Relaxed structures: V6Au

The outermost plane of V on both faces of a (10-10) film of V6Au was replaced by Mn or Nb. The film has 21 atoms in its cell. They relaxed, at the in-plane lattice that an earlier step gave it.

A (10-10) film of V6Au, about 10 Å thick ({541} on the underlying cubic axes), relaxed in PBEsol:
21
Lattice="11.151 0 0 0 2.6322 0 0 0 22.0725" pbc="T T F"
V 9.638 1.069 6.678
V 0.754 1.759 7.051
V 3.104 2.406 7.465
Au 5.579 0.835 7.815
V 8.039 1.857 8.303
V 10.324 0.111 8.705
V 1.655 0.807 9.151
V 3.902 1.745 9.701
V 6.427 2.577 10.211
V 8.672 0.865 10.558
Au 0 1.755 11.036
V 2.479 0.012 11.514
V 4.724 0.932 11.861
V 7.249 1.765 12.371
V 9.496 0.07 12.922
V 0.827 0.766 13.367
V 3.112 1.652 13.769
Au 5.572 0.043 14.257
V 8.047 1.104 14.608
V 10.397 1.751 15.022
V 1.513 2.441 15.395

A (10-10) film of V6Au, about 10 Å thick ({541} on the underlying cubic axes), with Mn for the outermost V, relaxed in PBEsol:
21
Lattice="11.151 0 0 0 2.6322 0 0 0 21.7154" pbc="T T F"
Mn 9.726 0.954 6.663
V 0.74 1.706 6.881
V 3.12 2.455 7.281
Au 5.592 0.838 7.648
V 8.055 1.84 8.093
V 10.319 0.143 8.539
V 1.642 0.814 8.965
V 3.902 1.757 9.522
V 6.419 2.589 10.042
V 8.67 0.865 10.382
Au 0 1.755 10.858
V 2.481 0.013 11.333
V 4.732 0.921 11.673
V 7.248 1.752 12.194
V 9.509 0.064 12.75
V 0.832 0.734 13.176
V 3.096 1.67 13.623
Au 5.559 0.039 14.068
V 8.031 1.055 14.434
V 10.411 1.804 14.834
Mn 1.425 2.556 15.052

A (10-10) film of V6Au, about 10 Å thick ({541} on the underlying cubic axes), with Nb for the outermost V, relaxed in PBEsol:
21
Lattice="11.151 0 0 0 2.6322 0 0 0 21.7154" pbc="T T F"
Nb 9.568 1.075 6.299
V 0.815 1.785 6.841
V 3.101 2.424 7.286
Au 5.568 0.845 7.639
V 7.996 1.896 8.146
V 10.329 0.12 8.518
V 1.648 0.815 8.97
V 3.889 1.744 9.526
V 6.417 2.594 10.045
V 8.679 0.878 10.376
Au 0 1.755 10.858
V 2.472 0 11.34
V 4.734 0.916 11.67
V 7.262 1.766 12.189
V 9.503 0.062 12.746
V 0.822 0.757 13.197
V 3.155 1.614 13.57
Au 5.583 0.033 14.076
V 8.05 1.085 14.43
V 10.336 1.725 14.874
Nb 1.583 2.435 15.416
